Relaxed surfaces of AcNiIrGa2 (P4/nmm)

Miller indices refer to the conventional cell with roughly a = 4.3 Å, c = 9.9 Å. A slab's termination, or an adsorbate's site, needn't be the most stable one. Unless it was free, the lattice is the bulk crystal's, which may come from another functional.

A (001) slab (2 Ac, 4 Ga, 2 Ir and 2 Ni atoms), relaxed in RPBE with the first 6 atoms held:
10
Lattice="4.3954 0 0 0 4.3954 0 0 0 24.6752" pbc="T T F"
Ni 1.099 1.099 6.99
Ga 3.297 1.099 7.912
Ga 1.099 3.297 7.912
Ni 3.297 3.297 9.171
Ac 1.099 1.099 10.53
Ga 3.297 3.297 11.721
Ir 3.297 1.099 13.091
Ir 1.099 3.297 13.091
Ga 1.099 1.099 14.449
Ac 3.297 3.297 15.333

A (001) slab (2 Ac, 4 Ga, 2 Ir and 2 Ni atoms), relaxed in RPBE with the first 6 atoms held:
10
Lattice="4.3954 0 0 0 4.3954 0 0 0 24.6752" pbc="T T F"
Ac 3.297 3.297 6.883
Ga 1.099 1.099 7.776
Ir 3.297 1.099 9.148
Ir 1.099 3.297 9.148
Ga 3.297 3.297 10.454
Ac 1.099 1.099 11.646
Ni 3.297 3.297 12.988
Ga 3.297 1.099 14.249
Ga 1.099 3.297 14.249
Ni 1.099 1.099 15.17

A (001) slab with C added as an adsorbate (4 Ac, 1 C, 8 Ga, 4 Ir and 4 Ni atoms), relaxed in RPBE with the first 12 atoms held:
21
Lattice="4.3954 4.3954 0 -4.3954 4.3954 0 0 0 24.6752" pbc="T T F"
Ac -1.099 3.297 6.883
Ac 3.297 3.297 6.883
Ga 1.099 1.099 7.776
Ga 1.099 5.494 7.776
Ir -1.099 1.099 9.148
Ir -3.297 3.297 9.148
Ir 1.099 3.297 9.148
Ir -1.099 5.494 9.148
Ga -1.099 3.297 10.454
Ga 3.297 3.297 10.454
Ac 1.099 1.099 11.646
Ac 1.099 5.494 11.646
Ni -1.108 3.288 12.946
Ga 0.942 3.269 14.307
Ga -1.127 5.337 14.307
Ga -0.957 1.366 14.455
Ga -3.029 3.439 14.455
Ni 1.136 5.532 14.863
Ni 3.282 3.282 14.974
Ni 1.361 1.361 15.625
C 0.091 0.091 15.692

A (001) slab (4 Ac, 8 Ga, 4 Ir and 4 Ni atoms), relaxed in RPBE with the first 12 atoms held:
20
Lattice="4.3954 4.3954 0 -4.3954 4.3954 0 0 0 24.6752" pbc="T T F"
Ac -1.099 3.297 6.883
Ac 3.297 3.297 6.883
Ga 1.099 1.099 7.776
Ga 1.099 5.494 7.776
Ir -1.099 1.099 9.148
Ir -3.297 3.297 9.148
Ir 1.099 3.297 9.148
Ir -1.099 5.494 9.148
Ga -1.099 3.297 10.454
Ga 3.297 3.297 10.454
Ac 1.099 1.099 11.646
Ac 1.099 5.494 11.646
Ni -1.108 3.287 13.034
Ni 3.294 3.294 13.033
Ga -0.958 1.093 14.289
Ga 1.094 3.169 14.285
Ga -3.302 3.437 14.289
Ga -1.227 5.489 14.285
Ni 1.106 5.502 14.694
Ni 1.107 1.107 15.513
